Relaxed structures: Pa-3 PtAs2(100) on Fm-3m CsF(100)

1 cell of PtAs2(100) on 2 of CsF(100), with [001] along [001]; the film is strained by −0.8% and −0.8% in the plane and +0.6% along its normal. The learned potential PET-MAD placed the film on the substrate, for up to three pairs of terminations. DFT then relaxed up to 6 Å on each side of the interface, with the rest of the substrate held and the rest of the film rigid, and the same atoms of each slab alone.

The interface (32 As, 14 Cs, 14 F and 16 Pt atoms), relaxed in r2SCAN+rVV10:
76
Lattice="4.2077 4.2077 0 -4.2077 4.2077 0 0 0 57.6" pbc="T T F"
Cs -0.002 4.209 7.038
Cs 4.205 4.209 7.038
F 2.099 2.104 7.149
F 2.099 6.312 7.149
F -0.001 0.008 9.982
F -0.001 4.216 9.982
Cs -2.097 2.112 10.052
Cs 2.111 2.112 10.052
Cs 0 0 13.04
F -2.104 2.104 13.04
F 2.104 2.104 13.04
Cs 0 4.208 13.04
F 0 0 16.016
Cs -2.104 2.104 16.016
Cs 2.104 2.104 16.016
F 0 4.208 16.016
Cs 0 0 18.991
F -2.104 2.104 18.991
F 2.104 2.104 18.991
Cs 0 4.208 18.991
F -0.011 0.038 21.954
Cs -2.119 2.141 21.969
Cs 2.104 2.132 21.96
F -0.003 4.231 22.077
Cs -0.029 0.1 24.834
F -2.121 2.18 24.903
F 2.128 2.163 24.889
Cs -0.005 4.264 25.052
As 1.532 1.715 28.104
As 0.469 6.965 28.137
Pt 2.565 3.739 28.96
Pt -1.709 3.805 28.955
As -0.525 1.667 29.418
As 0.429 4.911 29.427
As 2.421 2.67 31.115
As -2.77 3.653 31.115
Pt 0.32 1.569 31.8
Pt 0.335 5.76 31.804
As -0.799 3.663 32.508
As 2.432 4.641 32.507
As 1.291 1.555 34.11
As 0.316 6.732 34.111
Pt -1.784 3.654 34.82
Pt 2.423 3.653 34.819
As -0.653 1.543 35.527
As 0.323 4.785 35.526
As 2.424 2.68 37.125
As -2.759 3.65 37.124
Pt 0.317 1.55 37.834
Pt 0.316 5.758 37.832
As -0.815 3.661 38.542
As 2.417 4.627 38.54
As 1.291 1.555 40.139
As 0.316 6.732 40.141
Pt -1.784 3.654 40.849
Pt 2.423 3.653 40.848
As -0.653 1.543 41.556
As 0.323 4.785 41.555
As 2.424 2.68 43.155
As -2.759 3.65 43.153
Pt 0.317 1.55 43.864
Pt 0.316 5.758 43.862
As -0.815 3.661 44.572
As 2.417 4.627 44.569
As 1.303 1.546 46.172
As 0.31 6.749 46.171
Pt 2.413 3.644 46.874
Pt -1.8 3.652 46.874
As -0.672 1.543 47.537
As 0.307 4.777 47.539
As 2.437 2.7 49.275
As -2.748 3.675 49.275
Pt 0.28 1.602 49.749
Pt 0.359 5.728 49.753
As -0.696 3.689 50.556
As 2.45 4.75 50.558

The strained slab of Pa-3 PtAs2(100) alone (32 As and 16 Pt atoms), relaxed in r2SCAN+rVV10:
48
Lattice="4.2077 4.2077 0 -4.2077 4.2077 0 0 0 35.84" pbc="T T F"
As 1.565 1.776 6.69
As 0.514 7.036 6.69
Pt 2.609 3.801 7.542
Pt -1.67 3.872 7.542
As -0.484 1.736 8.004
As 0.473 4.987 8.005
As 2.465 2.748 9.697
As -2.722 3.728 9.698
Pt 0.368 1.645 10.38
Pt 0.382 5.838 10.38
As -0.75 3.741 11.087
As 2.479 4.72 11.086
As 1.348 1.641 12.689
As 0.373 6.818 12.69
Pt -1.726 3.74 13.399
Pt 2.48 3.739 13.398
As -0.596 1.629 14.106
As 0.38 4.871 14.105
As 2.481 2.765 15.705
As -2.702 3.735 15.703
Pt 0.374 1.636 16.413
Pt 0.373 5.843 16.412
As -0.758 3.747 17.122
As 2.475 4.713 17.119
As 1.348 1.641 18.719
As 0.373 6.818 18.72
Pt -1.726 3.74 19.429
Pt 2.48 3.739 19.428
As -0.596 1.629 20.136
As 0.38 4.871 20.134
As 2.481 2.765 21.734
As -2.702 3.735 21.733
Pt 0.374 1.636 22.443
Pt 0.373 5.843 22.441
As 2.475 4.713 23.149
As -0.758 3.747 23.151
As 1.36 1.632 24.752
As 0.367 6.835 24.751
Pt -1.742 3.738 25.453
Pt 2.47 3.729 25.453
As -0.615 1.628 26.116
As 0.364 4.862 26.118
As 2.494 2.786 27.855
As -2.691 3.761 27.854
Pt 0.338 1.688 28.329
Pt 0.417 5.813 28.332
As -0.639 3.775 29.135
As 2.507 4.836 29.137
